Relaxed point defects in SmScS2Se (Pna21)

Each is one defect in a periodic cell, named by the atoms that it adds and removes. Nearby atoms may have rearranged, and its site needn't be the most stable one. Unless it was free, the lattice is the bulk crystal's, which may come from another functional.

Sc in place of one Se atom (S24Sc13Se11Sm12, charge -2, atomic moments summing to 0.7 μB), loosely relaxed in r2SCAN:
60
Lattice="7.2643 -6.5682 0 0 -6.5682 9.5399 -7.2643 -6.5682 -9.5399" pbc="T T T"
Se -4.989 -8.657 -8.885
S -0.33 -10.788 -7.268
Sm -2.896 -9.674 -7.087
Sm 0.802 -13.435 -6.912
S -1.342 -7.746 -5.486
S -1.387 -14.336 -5.414
S -4.92 -8.724 -5.31
Sc 0.113 -9.747 -4.881
Sc -7.21 -9.79 -4.796
Sc -3.539 -6.638 -4.788
Se 1.34 -12.007 -4.165
Se -2.255 -10.955 -4.206
Se -2.266 -4.4 -4.087
S 0.36 -15.333 -2.459
Sm -4.391 -9.942 -2.468
S -3.332 -13.984 -2.379
S 0.364 -8.971 -2.428
S 3.92 -7.572 -2.409
Sm -0.803 -12.849 -2.298
S -3.315 -7.416 -2.332
Sm 2.892 -10.153 -2.186
Sm -0.75 -6.392 -2.218
S 1.367 -5.348 -0.657
S 1.322 -12.047 -0.578
S -5.85 -11.646 -0.637
S -2.371 -10.862 -0.599
S -2.303 -4.512 -0.5
Sc -0.294 -16.305 -0.247
Sc 3.564 -6.532 -0.058
Sc -3.746 -12.959 -0.045
Sc -0.042 -9.931 -0.03
Sc -0.061 -3.327 -0.01
Sc 3.565 -13.226 0.068
Se -1.428 -14.137 0.609
Se 2.33 -8.758 0.623
Se 5.967 -7.631 0.624
Se -1.276 -7.673 0.655
Sc 1.978 -16.709 1.473
Sm 0.748 -13.261 2.364
S 3.341 -12.28 2.395
S -3.945 -12.105 2.396
S -0.028 -10.643 2.382
S 3.312 -5.673 2.369
S -0.265 -4.205 2.392
Sm 4.425 -9.742 2.471
Sm 0.795 -6.789 2.533
Sm -2.487 -9.599 2.68
S 2.261 -15.322 3.714
S 2.349 -8.708 4.202
S -1.253 -7.653 4.297
Sc 3.649 -13.284 4.72
Sc 3.69 -6.628 4.739
Sc 0.083 -9.805 4.78
Se 1.309 -12.113 5.381
Se 4.951 -10.996 5.368
Se 1.327 -5.482 5.423
Sm 2.857 -10.011 7.145
Sm 6.438 -12.954 7.229
S 0.32 -8.94 7.19
S 4.877 -11.041 8.854
